Relaxed structures from a DFT study of these cases:
- an antiparallel bilayer of SnSe2 in AbC AcB stacking; under a vertical pressure of 2 GPa, sites lettered from the bottom, anions in capitals
- an antiparallel bilayer of SnSe2 midway between AbC AcB and AbC BaC stacking; under a vertical pressure of 2 GPa, sites lettered from the bottom, anions in capitals
- an antiparallel bilayer of SnSe2 in AbC CbA stacking; under a vertical pressure of 2 GPa, sites lettered from the bottom, anions in capitals
- an antiparallel bilayer of SnSe2 sliding from AbC AcB to AbC BaC stacking; under a vertical pressure of 2 GPa, sites lettered from the bottom, anions in capitals
- an antiparallel bilayer of SnSe2 with its upper layer shifted 1/6 of the cell's long diagonal from AbC CbA stacking; under a vertical pressure of 2 GPa, sites lettered from the bottom, anions in capitals
- an antiparallel bilayer of SnSe2 with its upper layer shifted 5/12 of the cell's long diagonal from AbC CbA stacking; under a vertical pressure of 2 GPa, sites lettered from the bottom, anions in capitals

They can include metastable forms, forms that only their symmetry keeps from distorting, and reference structures, such as a clean host or a free molecule. Many lattices were held, and may come from another functional.

A free-standing sheet (4 Se and 2 Sn atoms), relaxed in r2SCAN+rVV10 under a vertical pressure of 2 GPa:
6
Lattice="3.3045 -1.9078 0 3.3045 1.9078 0 0 0 24" pbc="T T F"
Se 0 0 7.078
Sn 2.203 0 8.644
Se 4.406 0 10.214
Se 4.406 0 13.786
Sn 2.203 0 15.356
Se 0 0 16.922

A free-standing sheet (4 Se and 2 Sn atoms), relaxed in r2SCAN+rVV10 with the layers' lateral shift held under a vertical pressure of 2 GPa:
6
Lattice="3.3045 -1.9078 0 3.3045 1.9078 0 0 0 24" pbc="T T F"
Se 0.023 0 7.247
Sn 2.213 0 8.813
Se 4.373 0 10.386
Se 5.532 0 13.615
Sn 3.295 0 15.187
Se 1.086 0 16.752

A free-standing sheet (4 Se and 2 Sn atoms), relaxed in r2SCAN+rVV10 under a vertical pressure of 2 GPa:
6
Lattice="3.3045 -1.9078 0 3.3045 1.9078 0 0 0 24" pbc="T T F"
Se 0 0 7.459
Sn 2.203 0 9.025
Se 4.406 0 10.597
Se 0 0 13.402
Sn 4.406 0 14.977
Se 2.203 0 16.539

A free-standing sheet (4 Se and 2 Sn atoms), relaxed in r2SCAN+rVV10 with the layers' lateral shift held under a vertical pressure of 2 GPa:
6
Lattice="3.3045 -1.9078 0 3.3045 1.9078 0 0 0 24" pbc="T T F"
Se 6.595 0 7.425
Sn 2.196 0 8.991
Se 4.427 0 10.565
Se 0.548 0 13.436
Sn 4.958 0 15.009
Se 2.754 0 16.573

A free-standing sheet (4 Se and 2 Sn atoms), relaxed in r2SCAN+rVV10 with the layers' lateral shift held under a vertical pressure of 2 GPa:
6
Lattice="3.3045 -1.9078 0 3.3045 1.9078 0 0 0 24" pbc="T T F"
Se 6.6 0 7.395
Sn 2.2 0 8.96
Se 4.418 0 10.533
Se 1.113 0 13.467
Sn 5.504 0 15.04
Se 3.296 0 16.605

A free-standing sheet (2 Se and 1 Sn atoms), relaxed in r2SCAN+rVV10:
3
Lattice="3.3045 -1.9078 0 3.3045 1.9078 0 0 0 24" pbc="T T F"
Se 0 0 10.42
Sn 2.203 0 12
Se 4.406 0 13.58

A free-standing sheet (2 Se and 1 Sn atoms), relaxed in r2SCAN+rVV10:
3
Lattice="3.2813 -1.9078 0 3.2813 1.9078 0 0 0 18" pbc="T T F"
Se 6.562 0 7.416
Sn 2.188 0 9
Se 4.376 0 10.584

A free-standing sheet (4 Se and 2 Sn atoms), relaxed in rev-vdW-DF2 under a vertical pressure of 2 GPa:
6
Lattice="3.3242 -1.9192 0 3.3242 1.9192 0 0 0 24" pbc="T T F"
Se 0 0 7.067
Sn 2.216 0 8.657
Se 4.432 0 10.252
Se 4.432 0 13.748
Sn 2.216 0 15.343
Se 0 0 16.933

A free-standing sheet (4 Se and 2 Sn atoms), relaxed in rev-vdW-DF2 with the layers' lateral shift held under a vertical pressure of 2 GPa:
6
Lattice="3.3242 -1.9192 0 3.3242 1.9192 0 0 0 24" pbc="T T F"
Se 0.037 0 7.272
Sn 2.231 0 8.861
Se 4.381 0 10.463
Se 5.577 0 13.539
Sn 3.309 0 15.138
Se 1.086 0 16.726

A free-standing sheet (4 Se and 2 Sn atoms), relaxed in rev-vdW-DF2 under a vertical pressure of 2 GPa:
6
Lattice="3.3242 -1.9192 0 3.3242 1.9192 0 0 0 24" pbc="T T F"
Se 0 0 7.505
Sn 2.216 0 9.094
Se 4.432 0 10.694
Se 0 0 13.302
Sn 4.432 0 14.911
Se 2.216 0 16.494

A free-standing sheet (4 Se and 2 Sn atoms), relaxed in rev-vdW-DF2 with the layers' lateral shift held under a vertical pressure of 2 GPa:
6
Lattice="3.3242 -1.9192 0 3.3242 1.9192 0 0 0 24" pbc="T T F"
Se 6.625 0 7.472
Sn 2.206 0 9.061
Se 4.466 0 10.665
Se 0.552 0 13.335
Sn 4.989 0 14.941
Se 2.77 0 16.526

A free-standing sheet (4 Se and 2 Sn atoms), relaxed in rev-vdW-DF2 with the layers' lateral shift held under a vertical pressure of 2 GPa:
6
Lattice="3.3242 -1.9192 0 3.3242 1.9192 0 0 0 24" pbc="T T F"
Se 6.632 0 7.436
Sn 2.211 0 9.023
Se 4.453 0 10.628
Se 1.129 0 13.372
Sn 5.536 0 14.977
Se 3.308 0 16.564

A free-standing sheet (2 Se and 1 Sn atoms), relaxed in rev-vdW-DF2:
3
Lattice="3.3242 -1.9192 0 3.3242 1.9192 0 0 0 24" pbc="T T F"
Se 0 0 10.396
Sn 2.216 0 12
Se 4.432 0 13.604

A free-standing sheet (4 Se and 2 Sn atoms), relaxed in optB86b-vdW under a vertical pressure of 2 GPa:
6
Lattice="3.3177 -1.9155 0 3.3177 1.9155 0 0 0 24" pbc="T T F"
Se 0 0 7.067
Sn 2.212 0 8.657
Se 4.424 0 10.252
Se 4.424 0 13.748
Sn 2.212 0 15.343
Se 0 0 16.933

A free-standing sheet (4 Se and 2 Sn atoms), relaxed in optB86b-vdW with the layers' lateral shift held under a vertical pressure of 2 GPa:
6
Lattice="3.3177 -1.9155 0 3.3177 1.9155 0 0 0 24" pbc="T T F"
Se 0.035 0 7.265
Sn 2.226 0 8.855
Se 4.375 0 10.457
Se 5.565 0 13.545
Sn 3.304 0 15.145
Se 1.084 0 16.733

A free-standing sheet (4 Se and 2 Sn atoms), relaxed in optB86b-vdW under a vertical pressure of 2 GPa:
6
Lattice="3.3177 -1.9155 0 3.3177 1.9155 0 0 0 24" pbc="T T F"
Se 0 0 7.498
Sn 2.212 0 9.088
Se 4.424 0 10.688
Se 0 0 13.308
Sn 4.424 0 14.917
Se 2.212 0 16.501

A free-standing sheet (4 Se and 2 Sn atoms), relaxed in optB86b-vdW with the layers' lateral shift held under a vertical pressure of 2 GPa:
6
Lattice="3.3177 -1.9155 0 3.3177 1.9155 0 0 0 24" pbc="T T F"
Se 6.613 0 7.465
Sn 2.202 0 9.055
Se 4.456 0 10.658
Se 0.551 0 13.341
Sn 4.979 0 14.947
Se 2.764 0 16.533

A free-standing sheet (4 Se and 2 Sn atoms), relaxed in optB86b-vdW with the layers' lateral shift held under a vertical pressure of 2 GPa:
6
Lattice="3.3177 -1.9155 0 3.3177 1.9155 0 0 0 24" pbc="T T F"
Se 6.62 0 7.429
Sn 2.207 0 9.017
Se 4.443 0 10.621
Se 1.126 0 13.379
Sn 5.525 0 14.983
Se 3.302 0 16.571

A free-standing sheet (2 Se and 1 Sn atoms), relaxed in optB86b-vdW:
3
Lattice="3.3177 -1.9155 0 3.3177 1.9155 0 0 0 24" pbc="T T F"
Se 0 0 10.396
Sn 2.212 0 12
Se 4.424 0 13.604

A free-standing sheet (4 Se and 2 Sn atoms), relaxed in LDA under a vertical pressure of 2 GPa:
6
Lattice="3.266 -1.8856 0 3.266 1.8856 0 0 0 24" pbc="T T F"
Se 0 0 7.136
Sn 2.177 0 8.705
Se 4.355 0 10.281
Se 4.355 0 13.719
Sn 2.177 0 15.295
Se 0 0 16.864

A free-standing sheet (4 Se and 2 Sn atoms), relaxed in LDA with the layers' lateral shift held under a vertical pressure of 2 GPa:
6
Lattice="3.266 -1.8856 0 3.266 1.8856 0 0 0 24" pbc="T T F"
Se 0.035 0 7.348
Sn 2.191 0 8.918
Se 4.306 0 10.503
Se 5.477 0 13.5
Sn 3.253 0 15.082
Se 1.068 0 16.649

A free-standing sheet (4 Se and 2 Sn atoms), relaxed in LDA under a vertical pressure of 2 GPa:
6
Lattice="3.266 -1.8856 0 3.266 1.8856 0 0 0 24" pbc="T T F"
Se 0 0 7.595
Sn 2.177 0 9.164
Se 4.355 0 10.749
Se 0 0 13.245
Sn 4.355 0 14.841
Se 2.177 0 16.405

A free-standing sheet (4 Se and 2 Sn atoms), relaxed in LDA with the layers' lateral shift held under a vertical pressure of 2 GPa:
6
Lattice="3.266 -1.8856 0 3.266 1.8856 0 0 0 24" pbc="T T F"
Se 6.506 0 7.564
Sn 2.167 0 9.133
Se 4.391 0 10.722
Se 0.544 0 13.277
Sn 4.901 0 14.87
Se 2.72 0 16.434

A free-standing sheet (4 Se and 2 Sn atoms), relaxed in LDA with the layers' lateral shift held under a vertical pressure of 2 GPa:
6
Lattice="3.266 -1.8856 0 3.266 1.8856 0 0 0 24" pbc="T T F"
Se 6.513 0 7.526
Sn 2.172 0 9.094
Se 4.379 0 10.684
Se 1.113 0 13.316
Sn 5.438 0 14.906
Se 3.247 0 16.474

A free-standing sheet (2 Se and 1 Sn atoms), relaxed in LDA:
3
Lattice="3.266 -1.8856 0 3.266 1.8856 0 0 0 24" pbc="T T F"
Se 0 0 10.417
Sn 2.177 0 12
Se 4.355 0 13.583

A free-standing sheet (4 Se and 2 Sn atoms), relaxed in r2SCAN+rVV10 with the layers' lateral shift held under a vertical pressure of 2 GPa:
6
Lattice="3.3045 -1.9078 0 3.3045 1.9078 0 0 0 24" pbc="T T F"
Se 3.297 1.889 7.338
Sn 2.2 -0.009 8.903
Se 4.416 0.028 10.476
Se 1.112 0.449 13.524
Sn 5.505 0.486 15.097
Se 3.297 0.496 16.662
